Relaxed structures: RuRh2Ga3

The amount of Au in RuRh2Ga3 was varied, by putting it in place of one Ru atom in cells of 36 and 24 atoms. In each cell the atoms and the lattice relaxed.

RuRh2Ga3 (P-3m1), relaxed in HSE06:
{"group": "P-3m1", "cell": {"a": 4.229, "c": 10.375}, "sites": [["Ga", "2c", 0, 0, 0.2478], ["Ga", "2d", "1/3", "2/3", 0.083], ["Ga", "2d", "1/3", "2/3", 0.5854], ["Rh", "1a", 0, 0, 0], ["Rh", "1b", 0, 0, 0.5], ["Rh", "2d", "1/3", "2/3", 0.3366], ["Ru", "2d", "1/3", "2/3", 0.8317]]}

Au substituting for Ru in RuRh2Ga3 (P-3m1), 16.7% Au, relaxed in r2SCAN:
{"group": "P31m", "cell": {"a": 7.369, "c": 10.425}, "sites": [["Au", "1a", 0, 0, 0.8334], ["Ga", "1a", 0, 0, 0.0931], ["Ga", "1a", 0, 0, 0.5748], ["Ga", "2b", "1/3", "2/3", 0.0842], ["Ga", "2b", "1/3", "2/3", 0.5841], ["Ga", "3c", 0, 0.3338, 0.2482], ["Ga", "3c", 0, 0.3472, 0.7481], ["Ga", "3c", 0, 0.6536, 0.9214], ["Ga", "3c", 0, 0.6657, 0.4143], ["Rh", "1a", 0, 0, 0.3352], ["Rh", "2b", "1/3", "2/3", 0.3371], ["Rh", "3c", 0, 0.3253, 0.9977], ["Rh", "3c", 0, 0.3331, 0.5007], ["Rh", "3c", 0, 0.6767, 0.6655], ["Ru", "2b", "1/3", "2/3", 0.8309], ["Ru", "3c", 0, 0.6662, 0.1678]]}

Au substituting for Ru in RuRh2Ga3 (P-3m1), 16.7% Au, relaxed in PBEsol:
{"group": "P31m", "cell": {"a": 7.346, "c": 10.404}, "sites": [["Au", "1a", 0, 0, 0.8331], ["Ga", "1a", 0, 0, 0.0927], ["Ga", "1a", 0, 0, 0.5751], ["Ga", "2b", "1/3", "2/3", 0.0841], ["Ga", "2b", "1/3", "2/3", 0.584], ["Ga", "3c", 0, 0.3338, 0.2483], ["Ga", "3c", 0, 0.3465, 0.7482], ["Ga", "3c", 0, 0.6542, 0.9212], ["Ga", "3c", 0, 0.6658, 0.4144], ["Rh", "1a", 0, 0, 0.3354], ["Rh", "2b", "1/3", "2/3", 0.3369], ["Rh", "3c", 0, 0.3255, 0.9978], ["Rh", "3c", 0, 0.3332, 0.5007], ["Rh", "3c", 0, 0.6763, 0.6654], ["Ru", "2b", "1/3", "2/3", 0.8309], ["Ru", "3c", 0, 0.6663, 0.1679]]}

Au substituting for Ru in RuRh2Ga3 (P-3m1), 16.7% Au, relaxed in HSE06:
{"group": "P31m", "cell": {"a": 7.36, "c": 10.4}, "sites": [["Au", "1a", 0, 0, 0.1666], ["Ga", "1a", 0, 0, 0.4253], ["Ga", "1a", 0, 0, 0.9066], ["Ga", "2b", "1/3", "2/3", 0.416], ["Ga", "2b", "1/3", "2/3", 0.9156], ["Ga", "3c", 0, 0.3345, 0.5861], ["Ga", "3c", 0, 0.3469, 0.0783], ["Ga", "3c", 0, 0.6521, 0.2518], ["Ga", "3c", 0, 0.666, 0.7521], ["Rh", "1a", 0, 0, 0.6647], ["Rh", "2b", "1/3", "2/3", 0.6628], ["Rh", "3c", 0, 0.3235, 0.3346], ["Rh", "3c", 0, 0.6673, 0.4992], ["Rh", "3c", 0, 0.6744, 0.0023], ["Ru", "2b", "1/3", "2/3", 0.1693], ["Ru", "3c", 0, 0.3334, 0.8321]]}

Au substituting for Ru in RuRh2Ga3 (P-3m1), 25% Au, relaxed in r2SCAN:
24
Lattice="2.1189 3.6701 0 -4.2379 0 0 0 0 21.2785" pbc="T T T"
Ga -2.119 1.223 0.635
Au 0 2.447 1.75
Ga 0 0 2.855
Rh -2.119 1.223 3.84
Ga 0 2.447 4.616
Rh 0 0 5.494
Ga -2.119 1.223 6.376
Rh 0 2.447 7.212
Ga 0 0 8.104
Ru -2.119 1.223 8.94
Ga 0 2.447 9.821
Rh 0 0 10.686
Ga -2.119 1.223 11.544
Ru 0 2.447 12.43
Ga 0 0 13.259
Rh -2.119 1.223 14.174
Ga 0 2.447 14.984
Rh 0 0 15.869
Ga -2.119 1.223 16.758
Rh 0 2.447 17.551
Ga 0 0 18.501
Ru -2.119 1.223 19.325
Ga 0 2.447 20.169
Rh 0 0 21.089

Au substituting for Ru in RuRh2Ga3 (P-3m1), 25% Au, relaxed in PBEsol:
24
Lattice="2.1157 3.6645 0 -4.2315 0 0 0 0 21.114" pbc="T T T"
Ga -2.116 1.222 0.675
Au 0 2.443 1.741
Ga 0 0 2.797
Rh -2.116 1.222 3.752
Ga 0 2.443 4.558
Rh 0 0 5.413
Ga -2.116 1.222 6.299
Rh 0 2.443 7.134
Ga 0 0 8.022
Ru -2.116 1.222 8.857
Ga 0 2.443 9.736
Rh 0 0 10.595
Ga -2.116 1.222 11.451
Ru 0 2.443 12.333
Ga 0 0 13.16
Rh -2.116 1.222 14.07
Ga 0 2.443 14.879
Rh 0 0 15.762
Ga -2.116 1.222 16.645
Rh 0 2.443 17.44
Ga 0 0 18.38
Ru -2.116 1.222 19.212
Ga 0 2.443 20.042
Rh 0 0 20.973

Au substituting for Ru in RuRh2Ga3 (P-3m1), 25% Au, relaxed in HSE06:
24
Lattice="2.1157 3.6645 0 -4.2314 0 0 0 0 21.2702" pbc="T T T"
Ga -2.116 1.221 0.613
Au 0 2.443 1.739
Ga 0 0 2.871
Rh -2.116 1.221 3.859
Ga 0 2.443 4.621
Rh 0 0 5.512
Ga -2.116 1.221 6.384
Rh 0 2.443 7.217
Ga 0 0 8.112
Ru -2.116 1.221 8.943
Ga 0 2.443 9.821
Rh 0 0 10.685
Ga -2.116 1.221 11.54
Ru 0 2.443 12.424
Ga 0 0 13.25
Rh -2.116 1.221 14.164
Ga 0 2.443 14.974
Rh 0 0 15.857
Ga -2.116 1.221 16.746
Rh 0 2.443 17.537
Ga 0 0 18.489
Ru -2.116 1.221 19.302
Ga 0 2.443 20.15
Rh 0 0 21.065
